Relaxed structures: Fm-3m Au(100) on I4/mmm Ba2ZrO4(001)

2 cells of Au(100) on 1 of Ba2ZrO4(001), with [010] along [010]; the film is strained by +1.7% and +1.7% in the plane and −3.1% along its normal. The learned potential PET-MAD placed the film on the substrate, for up to three pairs of terminations. DFT then relaxed up to 6 Å on each side of the interface, with the rest of the substrate held and the rest of the film rigid, and the same atoms of each slab alone.

The interface (Au12Ba6O12Zr3), relaxed in r2SCAN+rVV10:
33
Lattice="4.1816 0 0 0 4.1816 0 0 0 44.8" pbc="T T F"
O 4.17 0.004 7.225
Ba 2.094 2.093 7.343
Zr 4.179 0.002 9.289
O 4.175 2.093 9.295
O 2.086 4.179 9.293
Ba 2.088 2.091 11.298
O 4.176 0.008 11.44
O 2.091 2.091 13.903
Ba 0 0 14.039
O 2.091 0 16.021
O 0 2.091 16.021
Zr 2.091 2.091 16.021
Ba 0 0 18.004
O 2.091 2.091 18.14
O 0.004 0.001 20.62
Ba 2.092 2.089 20.752
O 0.004 2.09 22.734
Zr 0.002 4.181 22.743
O 2.094 4.179 22.734
Ba 2.088 2.09 24.702
O 0.008 0.002 24.833
Au 0.005 0.008 27.379
Au 2.1 2.102 27.772
Au 2.103 0.012 29.597
Au 0.011 2.103 29.597
Au 0.013 0.013 31.564
Au 2.103 2.104 31.575
Au 2.104 0.013 33.555
Au 0.013 2.104 33.555
Au 0.009 0.008 35.565
Au 2.1 2.099 35.565
Au 2.101 0.009 37.533
Au 0.011 2.099 37.533

The strained slab of Fm-3m Au(100) alone (Au12), relaxed in r2SCAN+rVV10:
12
Lattice="4.1816 0 0 0 4.1816 0 0 0 23.04" pbc="T T F"
Au 0.017 0.015 6.58
Au 2.107 2.108 6.58
Au 2.107 0.017 8.555
Au 0.016 2.107 8.555
Au 0.017 0.017 10.533
Au 2.107 2.108 10.532
Au 2.107 0.017 12.518
Au 0.017 2.108 12.518
Au 0.013 0.012 14.528
Au 2.104 2.103 14.528
Au 2.105 0.013 16.497
Au 0.014 2.104 16.497
